Relaxed crystal structures

Ra2AcSbO6 (R-3), relaxed in r2SCAN:
{"group": "R-3", "cell": {"a": 6.276, "c": 15.237}, "sites": [["Ac", "3a", 0, 0, 0], ["Sb", "3b", 0, 0, 0.5], ["Ra", "6c", 0, 0, 0.2512], ["O", "18f", 0.2197, 0.368, 0.0908]]}

Ra2PaSbO6 (R-3), relaxed in r2SCAN:
{"group": "R-3", "cell": {"a": 6.308, "c": 15.286}, "sites": [["Pa", "3a", 0, 0, 0], ["Sb", "3b", 0, 0, 0.5], ["Ra", "6c", 0, 0, 0.2501], ["O", "18f", 0.2088, 0.3234, 0.0814]]}

Ra2PaSbO6 (R3), relaxed in r2SCAN:
{"group": "R3", "cell": {"a": 6.348, "c": 15.24}, "sites": [["Pa", "3a", 0, 0, 0.003], ["Sb", "3a", 0, 0, 0.5112], ["Ra", "3a", 0, 0, 0.2533], ["Ra", "3a", 0, 0, 0.7531], ["O", "9b", 0.2109, 0.3006, 0.0839], ["O", "9b", 0.7803, 0.6539, 0.9221]]}

Ra2ThSbO6 (R-3), relaxed in r2SCAN:
{"group": "R-3", "cell": {"a": 6.276, "c": 30.618}, "sites": [["Sb", "3a", 0, 0, 0], ["Sb", "3b", 0, 0, 0.5], ["Th", "6c", 0, 0, 0.2535], ["Ra", "6c", 0, 0, 0.1269], ["Ra", "6c", 0, 0, 0.3781], ["O", "18f", 0.3034, 0.183, 0.0373], ["O", "18f", 0.3355, 0.2137, 0.5447]]}
